Relaxed surfaces of Sc6Mg3O (R-3m)

Miller indices refer to the conventional cell with roughly a = 9.7 Å, c = 15.8 Å. A slab's termination, or an adsorbate's site, needn't be the most stable one. Unless it was free, the lattice is the bulk crystal's, which may come from another functional.

A (10-11) slab (12 Mg, 4 O and 24 Sc atoms, net moment 3.4 μB), relaxed in RPBE:
40
Lattice="7.7842 0 0 3.1518 15.246 0 0 0 22.4142" pbc="T T F"
O 10.86 15.175 8.057
Sc 9.34 13.946 8.51
Mg 4.086 1.324 8.638
Mg 2.071 3.786 8.63
Sc 7.806 6.348 8.61
Mg 5.679 8.849 8.619
Mg 3.667 11.335 8.625
Sc 4.783 14.415 8.822
Sc 7.326 1.732 8.883
Sc 5.296 4.357 9.028
Sc 3.141 6.826 9.02
Sc 8.874 9.335 8.979
Sc 6.846 11.86 9.052
Sc 7.251 14.278 10.935
Mg 2.027 1.633 11.002
Sc 7.663 4.211 10.982
Sc 5.625 6.67 11.011
Mg 3.652 9.32 10.999
Sc 9.257 11.776 10.973
O 5.468 4.453 11.207
O 7.044 12.076 11.207
Sc 5.311 2.236 11.403
Sc 3.273 4.695 11.432
Mg 8.909 7.273 11.412
Sc 4.831 12.376 11.441
Mg 10.435 14.833 11.415
Sc 6.837 9.874 11.479
Sc 7.795 2.08 13.394
Sc 5.64 4.549 13.386
Sc 7.242 12.292 13.362
Sc 5.214 14.817 13.435
Sc 3.61 7.175 13.531
Sc 9.305 9.737 13.592
Mg 5.257 0.057 13.796
Sc 3.13 2.558 13.804
Mg 1.081 5.12 13.784
Mg 6.85 7.583 13.776
Mg 10.421 12.818 13.789
Sc 4.748 10.206 13.904
O 3.228 8.978 14.357

A (10-11) slab with N added as an adsorbate (12 Mg, 1 N, 4 O and 24 Sc atoms, net moment 3.4 μB), relaxed in RPBE with the first 27 atoms held:
41
Lattice="7.7842 0 0 3.1518 15.246 0 0 0 22.4142" pbc="T T F"
O 10.86 15.175 6.807
Sc 9.34 13.946 7.26
Mg 4.086 1.324 7.388
Mg 2.071 3.786 7.38
Sc 7.806 6.348 7.36
Mg 5.679 8.849 7.369
Mg 3.667 11.335 7.375
Sc 7.326 1.732 7.633
Sc 4.783 14.415 7.572
Sc 8.874 9.335 7.729
Sc 5.296 4.357 7.778
Sc 3.141 6.826 7.77
Sc 6.846 11.86 7.802
Sc 7.663 4.211 9.732
Mg 3.652 9.32 9.749
Sc 9.257 11.776 9.723
Sc 7.251 14.278 9.685
Mg 2.027 1.633 9.752
Sc 5.625 6.67 9.761
O 5.468 4.453 9.957
O 7.044 12.076 9.957
Sc 5.311 2.236 10.153
Sc 3.273 4.695 10.182
Mg 8.909 7.273 10.162
Sc 6.837 9.874 10.229
Sc 4.831 12.376 10.191
Mg 10.435 14.833 10.165
Sc 5.66 4.49 12.147
Sc 7.239 12.312 12.11
Sc 5.177 14.801 12.183
Sc 7.574 2.092 12.267
Sc 3.599 7.18 12.285
Sc 9.299 9.749 12.345
N 5.494 2.293 12.466
Mg 1.102 5.1 12.524
Mg 6.851 7.566 12.531
Mg 10.407 12.828 12.547
Mg 5.256 0.052 12.562
Sc 3.417 2.477 12.609
Sc 4.75 10.218 12.651
O 3.229 8.987 13.1

A (10-11) slab with N added as an adsorbate (12 Mg, 1 N, 4 O and 24 Sc atoms, net moment 3.5 μB), relaxed in RPBE with the first 27 atoms held:
41
Lattice="7.7842 0 0 3.1518 15.246 0 0 0 22.4142" pbc="T T F"
O 10.86 15.175 6.807
Sc 9.34 13.946 7.26
Mg 4.086 1.324 7.388
Mg 2.071 3.786 7.38
Sc 7.806 6.348 7.36
Mg 5.679 8.849 7.369
Mg 3.667 11.335 7.375
Sc 7.326 1.732 7.633
Sc 4.783 14.415 7.572
Sc 8.874 9.335 7.729
Sc 5.296 4.357 7.778
Sc 3.141 6.826 7.77
Sc 6.846 11.86 7.802
Sc 7.663 4.211 9.732
Mg 3.652 9.32 9.749
Sc 9.257 11.776 9.723
Sc 7.251 14.278 9.685
Mg 2.027 1.633 9.752
Sc 5.625 6.67 9.761
O 5.468 4.453 9.957
O 7.044 12.076 9.957
Sc 5.311 2.236 10.153
Sc 3.273 4.695 10.182
Mg 8.909 7.273 10.162
Sc 6.837 9.874 10.229
Sc 4.831 12.376 10.191
Mg 10.435 14.833 10.165
Sc 7.792 2.059 12.15
Sc 5.646 4.56 12.137
Sc 7.163 12.301 12.14
Sc 3.645 7.236 12.281
Sc 5.183 14.628 12.28
Sc 9.323 9.761 12.379
Mg 5.278 0.033 12.543
Mg 1.106 5.116 12.536
Mg 6.865 7.603 12.519
N 4.967 12.555 12.48
Mg 2.657 12.826 12.546
Sc 3.144 2.553 12.569
Sc 4.707 10.47 12.681
O 3.246 9.022 13.084

A (10-11) slab with N added as an adsorbate (12 Mg, 1 N, 4 O and 24 Sc atoms, net moment 2.3 μB), relaxed in RPBE with the first 27 atoms held:
41
Lattice="7.7842 0 0 3.1518 15.246 0 0 0 22.4142" pbc="T T F"
O 10.86 15.175 6.807
Sc 9.34 13.946 7.26
Mg 4.086 1.324 7.388
Mg 2.071 3.786 7.38
Sc 7.806 6.348 7.36
Mg 5.679 8.849 7.369
Mg 3.667 11.335 7.375
Sc 7.326 1.732 7.633
Sc 4.783 14.415 7.572
Sc 8.874 9.335 7.729
Sc 5.296 4.357 7.778
Sc 3.141 6.826 7.77
Sc 6.846 11.86 7.802
Sc 7.663 4.211 9.732
Mg 3.652 9.32 9.749
Sc 9.257 11.776 9.723
Sc 7.251 14.278 9.685
Mg 2.027 1.633 9.752
Sc 5.625 6.67 9.761
O 5.468 4.453 9.957
O 7.044 12.076 9.957
Sc 5.311 2.236 10.153
Sc 3.273 4.695 10.182
Mg 8.909 7.273 10.162
Sc 6.837 9.874 10.229
Sc 4.831 12.376 10.191
Mg 10.435 14.833 10.165
Sc 5.666 4.639 12.117
Sc 7.261 12.23 12.116
Sc 7.717 2.086 12.324
Sc 3.616 7.175 12.285
Sc 9.311 9.712 12.333
Sc 5.171 14.721 12.395
Mg 1.072 5.179 12.511
Mg 6.837 7.631 12.535
Mg 10.401 12.746 12.534
Mg 8.401 15.229 12.511
Sc 3.184 2.584 12.683
Sc 4.739 10.223 12.663
N 1.67 1.346 12.933
O 3.235 8.976 13.114

A (01-11) slab (30 Mg, 10 O and 60 Sc atoms, net moment 37.6 μB), relaxed in r2SCAN with the first 40 atoms held:
100
Lattice="9.685 0 0 -4.8425 17.8826 0 0 0 26.251" pbc="T T F"
O 0 6.974 11.393
Sc 3.228 4.874 12.388
Sc 6.457 4.874 12.388
Sc 0 4.986 12.397
Sc 4.842 10.835 12.388
Mg 0 16.909 12.406
Mg -1.582 10.921 12.455
Mg 1.582 10.921 12.455
Sc -3.267 16.876 12.457
Sc 3.267 16.876 12.457
O 4.842 3.338 12.628
Sc -1.575 7.683 12.799
Sc 1.575 7.683 12.799
Mg -3.261 13.638 12.8
Mg 3.261 13.638 12.8
Sc 0 1.69 12.859
Sc 3.228 1.802 12.867
Sc 6.457 1.802 12.867
Mg 4.842 7.651 12.85
Sc 0 13.724 12.867
O 4.842 17.585 13.863
Mg 1.582 3.649 14.925
Sc 4.842 3.563 14.858
Mg 8.103 3.649 14.925
Mg 0 9.636 14.875
Sc 3.267 9.604 14.926
Sc 6.418 9.604 14.926
Sc -1.614 15.485 14.858
Sc 1.614 15.485 14.858
Sc 4.842 15.597 14.866
O 0 13.949 15.097
Sc 1.575 0.411 15.268
Mg 4.842 0.378 15.319
Sc 8.11 0.411 15.268
Mg 3.261 6.366 15.27
Mg 6.424 6.366 15.27
Sc 0 6.452 15.337
Sc 4.842 12.301 15.328
Sc -1.614 12.413 15.337
Sc 1.614 12.413 15.337
Sc 4.842 1.751 7.447
Sc 1.596 1.569 7.616
Sc 8.089 1.569 7.616
Sc 0 7.424 7.558
Mg 3.298 7.642 7.634
Mg 6.387 7.642 7.634
Sc -1.614 13.599 7.574
Sc 1.614 13.599 7.574
O 0 0.089 7.69
Mg 4.842 13.704 7.732
Sc 3.233 4.416 7.849
Sc 6.452 4.416 7.849
Sc 0 16.261 7.838
Sc -3.261 16.428 7.932
Sc 3.261 16.428 7.932
Mg -1.585 10.317 7.957
Mg 1.585 10.317 7.957
Sc 4.842 10.5 7.977
Mg 0 4.246 8.069
O 0 14.305 8.844
Sc -3.214 12.185 9.947
Sc 3.214 12.185 9.947
Sc 0 12.312 9.864
Sc 0 0.247 9.968
Mg 3.278 0.302 9.965
Mg 6.407 0.302 9.965
Sc -1.547 6.267 9.967
Sc 1.547 6.267 9.967
Mg 4.842 6.277 9.989
O 4.842 10.639 10.148
Sc -1.599 14.966 10.237
Sc 1.599 14.966 10.237
Sc 4.842 3.13 10.33
Sc 0 8.911 10.346
Mg 1.614 3.035 10.365
Mg 8.071 3.035 10.365
Sc 3.239 9.087 10.351
Sc 6.446 9.087 10.351
Mg 4.842 14.983 10.452
O 4.842 10.288 16.335
O 4.842 3.159 17.054
Mg 0 2.455 17.196
Sc -1.591 8.189 17.301
Sc 1.591 8.189 17.301
Sc 0 14.114 17.272
Mg -3.258 14.276 17.286
Mg 3.258 14.276 17.286
Sc 3.107 2.229 17.374
Sc 6.578 2.229 17.374
Sc 4.842 8.36 17.372
O 0 6.678 17.604
Mg 0 10.924 17.59
Sc 3.238 10.99 17.623
Sc 6.447 10.99 17.623
Mg -1.556 16.933 17.623
Mg 1.556 16.933 17.623
Sc 1.555 5.158 17.712
Sc 8.13 5.158 17.712
Sc 4.842 17.185 17.695
Sc 4.842 5.049 17.765

A (0001) slab (24 Mg, 8 O and 48 Sc atoms, net moment 23.9 μB), relaxed in r2SCAN:
80
Lattice="9.685 0 0 0 16.7749 0 0 0 25.4291" pbc="T T F"
O 0 0.004 7.888
Sc 1.602 0.926 8.619
Sc 8.083 0.926 8.619
Sc 0 14.92 8.595
Sc 4.842 6.508 8.722
Sc 3.221 9.319 8.737
Sc 6.464 9.319 8.737
Sc 4.842 1.004 8.814
Sc 0 9.412 8.847
Sc 1.534 12.062 8.795
Sc 8.151 12.062 8.795
Mg 0 3.741 8.942
Sc 3.302 3.678 8.871
Sc 6.383 3.678 8.871
Mg 1.632 6.534 8.896
Mg 8.053 6.534 8.896
Mg 4.842 12.084 8.868
Mg 3.231 14.895 8.903
Mg 6.454 14.895 8.903
O 4.842 2.752 10.13
O 0 11.223 10.123
Sc 3.227 1.893 11.336
Sc 6.458 1.893 11.336
Sc 4.842 4.615 11.329
Sc 1.572 10.248 11.325
Sc 8.113 10.248 11.325
Sc 0 13.05 11.314
Mg 0 1.82 11.39
Sc 0 7.466 11.449
Mg 3.292 7.48 11.433
Mg 6.393 7.48 11.433
Mg 4.842 10.176 11.423
Sc 3.24 13.015 11.443
Sc 6.445 13.015 11.443
Mg 1.578 15.872 11.37
Mg 8.107 15.872 11.37
Sc 1.64 4.678 11.501
Sc 8.045 4.678 11.501
Sc 4.842 15.847 11.479
O 0 5.613 12.739
O 4.842 13.958 12.69
Sc 3.202 14.893 13.928
Sc 6.483 14.893 13.928
Mg 4.842 0.976 14.04
Sc 0 3.723 13.95
Sc 1.602 6.556 13.986
Sc 8.082 6.556 13.986
Mg 0 9.395 14.006
Mg 1.551 12.091 13.996
Sc 4.842 12.104 13.981
Mg 8.134 12.091 13.996
Sc 1.616 0.903 14.093
Sc 8.069 0.903 14.093
Mg 3.264 3.699 14.059
Mg 6.421 3.699 14.059
Sc 4.842 6.521 14.115
Sc 3.271 9.323 14.105
Sc 6.414 9.323 14.105
Sc 0 14.956 14.1
O 0 0.044 15.299
O 4.842 8.347 15.306
Mg 1.611 4.675 16.526
Mg 8.074 4.675 16.526
Mg 3.21 13.036 16.533
Mg 6.475 13.036 16.533
Mg 4.842 15.83 16.487
Sc 0 1.792 16.615
Mg 0 7.486 16.562
Sc 3.308 7.509 16.635
Sc 6.377 7.509 16.635
Sc 4.842 10.159 16.582
Sc 1.54 15.893 16.558
Sc 8.145 15.893 16.558
Sc 1.622 10.252 16.692
Sc 8.063 10.252 16.692
Sc 0 13.062 16.708
Sc 3.24 1.87 16.81
Sc 6.445 1.87 16.81
Sc 4.842 4.651 16.834
O 4.842 2.792 17.541

A (10-10) slab (24 Mg, 8 O and 48 Sc atoms, net moment 22.7 μB), relaxed in r2SCAN with the first 31 atoms held:
80
Lattice="9.685 0 0 0 15.7936 0 0 0 27.9472" pbc="T T F"
Sc 4.842 3.917 12.065
Sc 1.614 4.02 12.11
Sc 8.071 4.02 12.11
Mg 1.582 9.177 12.128
Mg 8.103 9.177 12.128
Sc 4.842 9.285 12.11
Sc 1.575 14.446 12.132
Mg 4.842 14.442 12.072
Sc 8.11 14.446 12.132
O 0 5.265 13.042
O 0 13.161 13.042
Sc 4.842 1.244 13.974
Mg 1.582 1.352 13.955
Mg 8.103 1.352 13.955
Sc 1.614 6.509 13.974
Sc 8.071 6.509 13.974
Sc 4.842 6.612 14.019
Sc 1.575 11.876 13.951
Mg 4.842 11.881 14.011
Sc 8.11 11.876 13.951
Mg 3.261 3.913 14.924
Mg 6.424 3.913 14.924
Sc 0 4.02 14.905
Mg 0 9.177 14.868
Sc 3.267 9.182 14.928
Sc 6.418 9.182 14.928
Sc 0 14.446 14.86
Sc 3.228 14.549 14.906
Sc 6.457 14.549 14.906
O 4.842 0 15.837
O 4.842 7.897 15.837
O 0 0.179 8.028
Sc 1.613 1.278 8.415
Sc 8.072 1.278 8.415
Sc 4.842 1.511 8.392
Sc 3.227 3.909 9.391
Sc 6.458 3.909 9.391
Sc 0 14.481 9.356
Mg 3.31 14.607 9.413
Mg 6.375 14.607 9.413
Mg 0 3.767 9.456
O 4.842 2.685 10.205
O 4.842 10.81 10.835
Sc 3.249 1.427 11.08
Sc 6.436 1.427 11.08
Sc 3.185 11.858 11.066
Sc 6.5 11.858 11.066
Sc 0 6.458 11.216
Mg 0 1.29 11.316
Mg 3.243 6.559 11.266
Mg 6.442 6.559 11.266
Sc 0 11.921 11.32
Sc 0 11.823 16.717
Mg 3.271 11.9 16.704
Mg 6.414 11.9 16.704
Sc 3.221 1.277 16.76
Sc 6.464 1.277 16.76
Mg 0 6.609 16.752
Sc 3.271 6.68 16.813
Sc 6.414 6.68 16.813
Sc 0 1.352 16.886
Mg 4.842 4.011 17.613
Sc 4.842 9.141 17.595
Mg 1.6 14.52 17.642
Mg 8.085 14.52 17.642
Sc 1.601 9.251 17.659
Sc 8.084 9.251 17.659
Sc 4.842 14.621 17.653
Sc 1.588 3.893 17.781
Sc 8.097 3.893 17.781
O 0 2.636 18.693
Mg 4.842 1.515 19.43
Sc 1.629 1.423 19.505
Sc 8.056 1.423 19.505
Sc 4.842 6.527 19.525
Mg 1.538 6.551 19.483
Mg 8.147 6.551 19.483
Sc 3.251 4.012 20.387
Sc 6.434 4.012 20.387
Sc 0 3.851 20.454

A (01-11) slab (30 Mg, 10 O and 60 Sc atoms, net moment 27.1 μB), relaxed in r2SCAN with the first 39 atoms held:
100
Lattice="9.685 0 0 -4.8425 17.8826 0 0 0 27.6903" pbc="T T F"
Sc 3.228 4.874 12.371
Sc 6.457 4.874 12.371
Sc 0 4.986 12.379
Sc 4.842 10.835 12.371
Mg -1.582 10.921 12.438
Mg 1.582 10.921 12.438
Sc -3.267 16.876 12.439
Mg 0 16.909 12.388
Sc 3.267 16.876 12.439
O 4.842 3.338 12.611
Sc 0 1.69 12.842
Sc 3.228 1.802 12.85
Sc 6.457 1.802 12.85
Sc -1.575 7.683 12.782
Sc 1.575 7.683 12.782
Mg 4.842 7.651 12.833
Mg -3.261 13.638 12.783
Mg 3.261 13.638 12.783
Sc 0 13.724 12.85
O 4.842 17.585 13.845
Sc 4.842 3.563 14.84
Sc -1.614 15.485 14.84
Sc 1.614 15.485 14.84
Sc 4.842 15.597 14.849
Mg 1.582 3.649 14.907
Mg 8.103 3.649 14.907
Mg 0 9.636 14.858
Sc 3.267 9.604 14.909
Sc 6.418 9.604 14.909
O 0 13.949 15.08
Sc 1.575 0.411 15.251
Mg 4.842 0.378 15.302
Sc 8.11 0.411 15.251
Mg 3.261 6.366 15.252
Mg 6.424 6.366 15.252
Sc 0 6.452 15.319
Sc 4.842 12.301 15.311
Sc -1.614 12.413 15.319
Sc 1.614 12.413 15.319
Sc -1.613 13.527 7.557
Sc 1.613 13.527 7.557
Mg 4.842 13.543 7.655
Sc 0 16.141 7.845
Sc -3.22 16.288 7.935
Sc 3.22 16.288 7.935
Sc 4.842 10.228 8.108
Mg -1.595 10.264 8.088
Mg 1.595 10.264 8.088
O 4.842 17.403 8.082
O 0 14.232 8.839
Sc 0 0.298 9.937
Sc -3.223 12.143 9.918
Sc 3.223 12.143 9.918
Sc 0 12.286 9.882
Mg 3.309 0.26 9.996
Mg 6.376 0.26 9.996
Sc -1.597 6.367 10.046
Sc 1.597 6.367 10.046
Mg 4.842 6.4 10.059
O 4.842 10.59 10.164
Sc -1.59 14.947 10.221
Sc 1.59 14.947 10.221
Mg 1.616 3.073 10.437
Sc 4.842 3.135 10.447
Mg 8.069 3.073 10.437
Sc 0 8.991 10.468
Sc 3.216 9.08 10.49
Sc 6.469 9.08 10.49
Mg 4.842 14.905 10.476
O 0 6.984 11.372
O 4.842 10.302 16.316
Mg 0 2.363 17.242
Sc -1.628 8.203 17.206
Sc 1.628 8.203 17.206
Sc 4.842 8.296 17.237
Sc 0 14.152 17.242
Mg -3.236 14.228 17.267
Mg 3.236 14.228 17.267
Sc 3.291 2.347 17.442
Sc 6.394 2.347 17.442
O 0 6.697 17.525
Mg 0 10.885 17.628
Sc 3.249 10.93 17.64
Sc 6.436 10.93 17.64
Mg -1.556 17.009 17.695
Mg 1.556 17.009 17.695
Sc 4.842 17.055 17.716
Sc 4.842 4.986 17.781
Sc 1.612 5.138 17.783
Sc 8.073 5.138 17.783
O 4.842 3.041 18.869
Mg 3.248 6.972 19.612
Mg 6.437 6.972 19.612
Sc 0 7.062 19.583
Sc 1.587 1.069 19.667
Sc 8.098 1.069 19.667
Sc 4.842 1.118 19.822
Mg 0 3.768 20.073
Sc 3.226 3.716 20.153
Sc 6.459 3.716 20.153

A (40-41) slab (30 Mg, 10 O and 60 Sc atoms, net moment 29.6 μB), relaxed in r2SCAN with the first 47 atoms held:
100
Lattice="9.685 0 0 -4.8425 21.243 0 0 0 28.3628" pbc="T T F"
Sc 0 11.276 11.666
Mg -1.582 8.482 12.208
Mg 1.582 8.482 12.208
Sc 4.842 8.591 12.204
Sc -3.267 16.504 12.291
Sc 3.267 16.504 12.291
Mg 0 16.501 12.351
O 0 4.483 12.598
Mg 4.842 13.708 12.845
Sc -1.575 13.704 12.905
Sc 1.575 13.704 12.905
Sc 4.842 0.375 12.993
Mg 1.582 0.484 12.989
Mg 8.103 0.484 12.989
Sc 4.842 18.932 13.531
O 0 12.311 13.638
Sc -1.614 19.028 13.589
Sc 1.614 19.028 13.589
Sc 1.614 5.594 13.686
Sc 8.071 5.594 13.686
Sc 4.842 5.69 13.744
Mg 3.261 2.895 14.287
Mg 6.424 2.895 14.287
Sc 0 3.004 14.282
Sc -1.575 10.917 14.37
Sc 1.575 10.917 14.37
Mg 4.842 10.914 14.43
O 0 20.139 14.677
Mg 0 8.121 14.924
Sc 3.267 8.118 14.984
Sc 6.418 8.118 14.984
Sc 4.842 16.031 15.072
Mg -1.582 16.14 15.067
Mg 1.582 16.14 15.067
Sc 0 13.345 15.61
O 4.842 6.724 15.716
Sc 3.228 13.442 15.668
Sc 6.457 13.442 15.668
Sc 3.228 0.007 15.764
Sc 6.457 0.007 15.764
Sc 0 0.103 15.823
Sc 3.267 5.331 16.449
Sc 6.418 5.331 16.449
Mg -3.261 18.551 16.365
Mg 3.261 18.551 16.365
Sc 0 18.66 16.361
Mg 0 5.327 16.509
Sc 4.842 1.286 7.514
Sc 1.593 1.122 7.557
Sc 8.092 1.122 7.557
Mg -1.543 19.726 8.126
Mg 1.543 19.726 8.126
Sc 4.842 19.769 8.098
Mg 0 3.468 8.836
Sc 3.213 3.567 8.776
Sc 6.472 3.567 8.776
O 4.842 2.253 9.42
Sc -1.595 16.82 9.587
Sc 1.595 16.82 9.587
Sc 4.842 16.934 9.642
Sc 3.253 0.891 10.159
Sc 6.432 0.891 10.159
Mg 3.271 14.13 10.208
Mg 6.414 14.13 10.208
Sc 0 14.196 10.195
Mg 0 0.752 10.314
Sc -3.271 19.237 10.768
Sc 3.271 19.237 10.768
Mg 0 19.308 10.826
Sc 0 5.893 10.956
Mg 3.244 5.991 10.979
Mg 6.441 5.991 10.979
Sc 4.842 3.285 11.382
Sc 1.622 3.344 11.515
Sc 8.063 3.344 11.515
O 4.842 17.894 11.588
Sc 3.246 11.257 11.665
Sc 6.439 11.257 11.665
O 4.842 14.42 16.211
Mg 4.842 2.602 16.912
Mg 3.266 10.475 17.035
Mg 6.419 10.475 17.035
Sc 1.595 2.443 17.129
Sc 8.09 2.443 17.129
Sc 0 10.476 17.124
Sc 4.842 7.699 17.604
O 0 1.084 17.831
Sc -1.641 7.777 17.823
Sc 1.641 7.777 17.823
O 0 8.829 18.226
Mg 0 21.135 18.432
Sc -3.23 21.002 18.477
Sc 3.23 21.002 18.477
Mg 1.537 4.825 19.121
Mg 8.148 4.825 19.121
Sc 4.842 4.909 19.195
Sc 0 2.013 19.781
Sc 3.228 2.229 19.792
Sc 6.457 2.229 19.792
O 4.842 3.262 20.326

A (21-34) slab (30 Mg, 10 O and 60 Sc atoms, net moment 26.5 μB), relaxed in r2SCAN with the first 54 atoms held:
100
Lattice="7.68 0 0 -3.1464 22.5261 0 0 0 30.3149" pbc="T T F"
Sc 2.486 0.785 12.149
Sc -1.069 8.214 12.091
Sc 3.002 15.722 12.091
Sc 0.062 2.776 12.418
Mg 4.09 10.233 12.394
Sc 0.475 17.803 12.358
O 2.267 2.935 12.685
O 4.534 14.198 12.685
Sc 4.472 3.094 12.953
Sc 0.912 10.593 13.013
Mg 4.978 18.163 12.977
Sc 2.048 5.085 13.222
Sc -1.615 12.674 13.28
Sc 2.456 20.182 13.28
Sc 3.002 12.946 13.739
Mg 6.551 5.456 13.834
Mg -0.708 20.482 13.784
Mg 4.09 7.513 14.009
Sc 7.638 0.023 14.104
Mg 0.522 15.013 14.058
Sc 4.575 0.295 14.563
Sc 0.912 7.884 14.621
Sc 5.038 15.313 14.563
Sc 2.048 2.376 14.83
Sc 6.168 9.875 14.89
Mg 2.516 17.332 14.866
O 0.694 10.034 15.157
O 2.96 21.297 15.157
Mg 6.551 2.736 15.449
Sc 2.899 10.193 15.425
Sc -0.661 17.692 15.485
Sc 0.475 12.184 15.694
Sc 4.029 4.755 15.752
Sc 4.492 19.773 15.752
Sc 1.429 20.045 16.211
Mg 0.866 5.055 16.256
Mg 4.978 12.555 16.306
Mg 2.516 14.612 16.481
Mg -1.052 22.112 16.53
Sc 6.065 7.122 16.576
Sc 3.002 7.394 17.035
Sc 3.464 22.412 17.035
Sc -0.661 14.983 17.093
Mg 4.09 1.905 17.338
Sc 0.475 9.475 17.302
Sc 4.595 16.974 17.362
O 4.534 5.87 17.629
O -0.88 17.133 17.629
Mg 4.978 9.835 17.921
Sc 1.325 17.292 17.897
Sc 0.912 2.265 17.957
Sc 6.065 4.346 18.224
Sc 2.456 11.854 18.224
Sc -1.098 19.283 18.166
Mg 4.159 18.685 7.671
Sc 0.863 18.99 8.149
Sc -1.56 21.095 8.44
Sc 2.967 21.326 8.861
Mg 3.675 0.88 9.247
Mg 4.143 15.944 9.264
Sc 0.448 1.152 9.725
Sc 0.848 16.246 9.763
Mg 5.614 3.117 10.037
Sc -1.498 18.283 10.001
O 0.67 18.367 10.18
Sc 2.859 18.53 10.443
Sc 2.42 3.527 10.65
Sc 0.503 20.546 10.683
Sc -0.056 5.528 10.881
Sc 4.205 13.137 10.891
Sc 4.557 5.857 11.362
Mg 0.855 13.452 11.428
Mg -2.699 20.889 11.371
Mg 5.674 0.39 11.602
Mg 2.077 7.881 11.675
Sc -1.594 15.5 11.688
Sc 2.985 4.574 18.623
Mg -0.691 12.17 18.589
Mg 3.376 19.699 18.738
Mg 0.529 6.626 18.878
Mg 0.905 21.743 18.918
Sc 4.573 14.189 19.067
Sc 4.869 6.94 19.42
Sc 1.391 14.574 19.521
O 2.874 13.266 19.555
Sc -1.074 16.574 19.667
Sc -2.275 22.077 19.663
Sc 6.179 1.523 19.898
O 0.693 1.729 20.133
Mg 3.473 16.976 20.245
Sc 2.878 1.815 20.34
Sc 0.542 3.851 20.545
Sc 0.951 18.837 20.679
Mg 4.952 4.145 21.045
Mg -2.294 19.192 21.031
Sc 3.005 21.261 21.615
Sc -0.243 21.53 21.94
O 1.299 20.295 21.986
Sc 0.501 1.182 22.194
Mg 4.889 1.452 22.667

A (12-35) slab (30 Mg, 10 O and 60 Sc atoms, net moment 26.1 μB), relaxed in r2SCAN with the first 53 atoms held:
100
Lattice="7.68 0 0 -1.5732 24.8858 0 0 0 29.0076" pbc="T T F"
Mg 2.439 5.671 11.831
Sc 4.575 13.954 11.78
Mg 5.663 2.342 11.925
Sc 2.048 19.002 11.909
Mg -1.129 22.239 11.876
Sc 0.062 10.679 11.964
O 2.267 10.751 12.266
Sc 2.486 2.501 12.623
Sc 4.472 10.823 12.569
Mg -1.129 19.161 12.607
Mg 2.095 15.832 12.701
Mg 4.09 24.15 12.656
Sc -0.042 7.549 12.752
Sc 4.575 7.672 13.272
Sc 6.611 15.967 13.272
O 6.107 6.04 13.385
Sc 2.048 12.644 13.419
Sc 0.912 24.321 13.351
Sc -0.042 4.408 13.498
Sc 4.029 20.998 13.498
Sc 4.575 4.531 14.018
Sc 2.048 9.579 14.147
Mg 6.551 12.816 14.114
Mg 0.866 21.134 14.069
Sc 0.062 1.256 14.201
Mg 4.09 17.805 14.163
O 2.267 1.328 14.504
Sc 4.472 1.4 14.807
Mg 6.551 9.738 14.845
Mg 2.095 6.409 14.939
Mg 4.09 14.727 14.894
Sc 0.912 17.963 14.861
Sc 6.065 23.011 14.99
Sc 6.611 6.544 15.51
Sc 3.002 23.135 15.51
Sc 0.912 14.899 15.589
O 4.534 21.503 15.623
Sc 2.048 3.221 15.657
Sc 4.029 11.575 15.736
Sc 6.065 19.87 15.736
Mg 0.866 11.711 16.307
Sc 3.002 19.994 16.255
Sc 2.048 0.156 16.384
Mg 6.551 3.393 16.352
Mg 4.09 8.382 16.4
Sc 6.168 16.719 16.439
O 0.694 16.791 16.741
Sc 2.899 16.863 17.044
Mg 6.551 0.315 17.082
Mg 4.09 5.304 17.131
Sc 0.912 8.54 17.098
Sc 6.065 13.588 17.227
Mg 0.522 21.872 17.176
Mg 5.711 21.216 7.682
Sc 2.428 21.382 8.233
Mg 5.734 18.14 8.396
Sc 2.429 18.291 8.96
Sc 5.809 14.995 9.14
Sc -0.003 23.289 9.116
Sc 4.544 23.396 9.597
Mg 2.431 15.129 9.722
Sc 0.067 20.157 9.797
Mg 5.688 11.841 9.88
O 2.234 20.192 9.998
Sc 4.425 20.265 10.289
Sc 2.439 11.966 10.475
Mg 3.669 0.369 10.552
Mg 5.668 8.706 10.609
Sc -0.015 17.007 10.589
Sc 4.567 17.109 11.025
Sc 0.466 0.495 11.098
O 6.121 15.464 11.146
Sc 2.069 22.118 11.117
Sc 2.44 8.872 11.205
Sc 5.756 5.54 11.348
Sc -0.014 13.839 11.339
Sc 2.975 13.708 17.666
Sc 4.875 22.011 17.659
Sc 0.528 18.673 17.801
Sc 0.887 5.431 17.927
O 4.517 12.083 17.859
Sc 4.081 2.064 17.968
Sc 6.068 10.437 17.976
Mg 0.865 2.279 18.408
Sc 2.978 10.545 18.411
Mg 4.974 18.839 18.399
Sc 0.521 15.582 18.533
Sc 6.198 7.26 18.734
O 0.713 7.373 19.013
Mg 4.952 15.704 19.129
Sc 2.893 7.398 19.237
Mg 0.528 12.427 19.277
O 4.456 3.06 19.643
Sc 6.166 4.09 19.561
Sc 4.836 12.553 19.867
Sc 2.914 4.253 19.97
Sc 0.527 9.278 20.041
Mg 4.925 9.423 20.603
Sc 0.52 6.252 20.83
Mg 4.908 6.385 21.362
